Relaxed structures: In2ZrCl6

Hydrostatic pressure was applied to In2ZrCl6. The atoms and the lattice relaxed at each pressure.

In2ZrCl6 (P-31m), unstable to distortion according to a learned potential, relaxed in rev-vdW-DF2 (VASP):
{"group": "P-31m", "cell": {"a": 7.551, "c": 5.8}, "sites": [["Cl", "6k", 0, 0.2706, 0.2446], ["In", "2c", "1/3", "2/3", 0], ["Zr", "1a", 0, 0, 0]]}

In2ZrCl6 (P-31m), unstable to distortion according to a learned potential, relaxed in LDA (GPAW):
{"group": "P-31m", "cell": {"a": 7.291, "c": 5.567}, "sites": [["Cl", "6k", 0, 0.2768, 0.2488], ["In", "2c", "1/3", "2/3", 0], ["Zr", "1a", 0, 0, 0]]}

In2ZrCl6 (P-31m), unstable to distortion according to a learned potential, relaxed in vdW-DF-cx (SIESTA):
{"group": "P-31m", "cell": {"a": 7.439, "c": 5.615}, "sites": [["Cl", "6k", 0, 0.2736, 0.2523], ["In", "2c", "1/3", "2/3", 0], ["Zr", "1a", 0, 0, 0]]}

In2ZrCl6 (P-31m), at 1.5 GPa, relaxed in r2SCAN+rVV10 (VASP):
{"group": "P-31m", "cell": {"a": 7.371, "c": 5.501}, "sites": [["Cl", "6k", 0, 0.2768, 0.2544], ["In", "2c", "1/3", "2/3", 0], ["Zr", "1a", 0, 0, 0]]}

In2ZrCl6 (P-31m), at 1.5 GPa, relaxed in rev-vdW-DF2 (VASP):
{"group": "P-31m", "cell": {"a": 7.387, "c": 5.499}, "sites": [["Cl", "6k", 0, 0.2763, 0.256], ["In", "2c", "1/3", "2/3", 0], ["Zr", "1a", 0, 0, 0]]}

In2ZrCl6 (P-31m), at 1.5 GPa, relaxed in LDA (GPAW):
{"group": "P-31m", "cell": {"a": 7.172, "c": 5.321}, "sites": [["Cl", "6k", 0, 0.2814, 0.2583], ["In", "2c", "1/3", "2/3", 0], ["Zr", "1a", 0, 0, 0]]}

In2ZrCl6 (P-31m), at 1.5 GPa, relaxed in vdW-DF-cx (SIESTA):
{"group": "P-31m", "cell": {"a": 7.319, "c": 5.412}, "sites": [["Cl", "6k", 0, 0.2776, 0.2601], ["In", "2c", "1/3", "2/3", 0], ["Zr", "1a", 0, 0, 0]]}

In2ZrCl6 (P-31m), at 3 GPa, relaxed in r2SCAN+rVV10 (VASP):
{"group": "P-31m", "cell": {"a": 7.264, "c": 5.328}, "sites": [["Cl", "6k", 0, 0.2811, 0.2602], ["In", "2c", "1/3", "2/3", 0], ["Zr", "1a", 0, 0, 0]]}

In2ZrCl6 (P-31m), at 3 GPa, relaxed in rev-vdW-DF2 (VASP):
{"group": "P-31m", "cell": {"a": 7.273, "c": 5.328}, "sites": [["Cl", "6k", 0, 0.2807, 0.262], ["In", "2c", "1/3", "2/3", 0], ["Zr", "1a", 0, 0, 0]]}

In2ZrCl6 (P-31m), at 3 GPa, relaxed in LDA (GPAW):
{"group": "P-31m", "cell": {"a": 7.084, "c": 5.171}, "sites": [["Cl", "6k", 0, 0.2852, 0.2635], ["In", "2c", "1/3", "2/3", 0], ["Zr", "1a", 0, 0, 0]]}

In2ZrCl6 (P-31m), at 3 GPa, relaxed in vdW-DF-cx (SIESTA):
{"group": "P-31m", "cell": {"a": 7.223, "c": 5.266}, "sites": [["Cl", "6k", 0, 0.2812, 0.2653], ["In", "2c", "1/3", "2/3", 0], ["Zr", "1a", 0, 0, 0]]}

In2ZrCl6 (P-31m), at 4.5 GPa, relaxed in r2SCAN+rVV10 (VASP):
{"group": "P-31m", "cell": {"a": 7.18, "c": 5.2}, "sites": [["Cl", "6k", 0, 0.2847, 0.2642], ["In", "2c", "1/3", "2/3", 0], ["Zr", "1a", 0, 0, 0]]}

In2ZrCl6 (P-31m), at 4.5 GPa, relaxed in rev-vdW-DF2 (VASP):
{"group": "P-31m", "cell": {"a": 7.185, "c": 5.202}, "sites": [["Cl", "6k", 0, 0.2843, 0.2661], ["In", "2c", "1/3", "2/3", 0], ["Zr", "1a", 0, 0, 0]]}

In2ZrCl6 (P-31m), at 4.5 GPa, relaxed in LDA (GPAW):
{"group": "P-31m", "cell": {"a": 7.014, "c": 5.056}, "sites": [["Cl", "6k", 0, 0.2884, 0.2672], ["In", "2c", "1/3", "2/3", 0], ["Zr", "1a", 0, 0, 0]]}

In2ZrCl6 (P-31m), at 4.5 GPa, relaxed in vdW-DF-cx (SIESTA):
{"group": "P-31m", "cell": {"a": 7.145, "c": 5.152}, "sites": [["Cl", "6k", 0, 0.2844, 0.269], ["In", "2c", "1/3", "2/3", 0], ["Zr", "1a", 0, 0, 0]]}

In2ZrCl6 (P-31m), at 6 GPa, relaxed in r2SCAN+rVV10 (VASP):
{"group": "P-31m", "cell": {"a": 7.113, "c": 5.092}, "sites": [["Cl", "6k", 0, 0.2879, 0.2671], ["In", "2c", "1/3", "2/3", 0], ["Zr", "1a", 0, 0, 0]]}

In2ZrCl6 (P-31m), at 6 GPa, relaxed in rev-vdW-DF2 (VASP):
{"group": "P-31m", "cell": {"a": 7.115, "c": 5.095}, "sites": [["Cl", "6k", 0, 0.2874, 0.2692], ["In", "2c", "1/3", "2/3", 0], ["Zr", "1a", 0, 0, 0]]}

In2ZrCl6 (P-31m), at 6 GPa, relaxed in LDA (GPAW):
{"group": "P-31m", "cell": {"a": 6.956, "c": 4.96}, "sites": [["Cl", "6k", 0, 0.2912, 0.2699], ["In", "2c", "1/3", "2/3", 0], ["Zr", "1a", 0, 0, 0]]}

In2ZrCl6 (P-31m), at 6 GPa, relaxed in vdW-DF-cx (SIESTA):
{"group": "P-31m", "cell": {"a": 7.085, "c": 5.053}, "sites": [["Cl", "6k", 0, 0.2873, 0.2718], ["In", "2c", "1/3", "2/3", 0], ["Zr", "1a", 0, 0, 0]]}
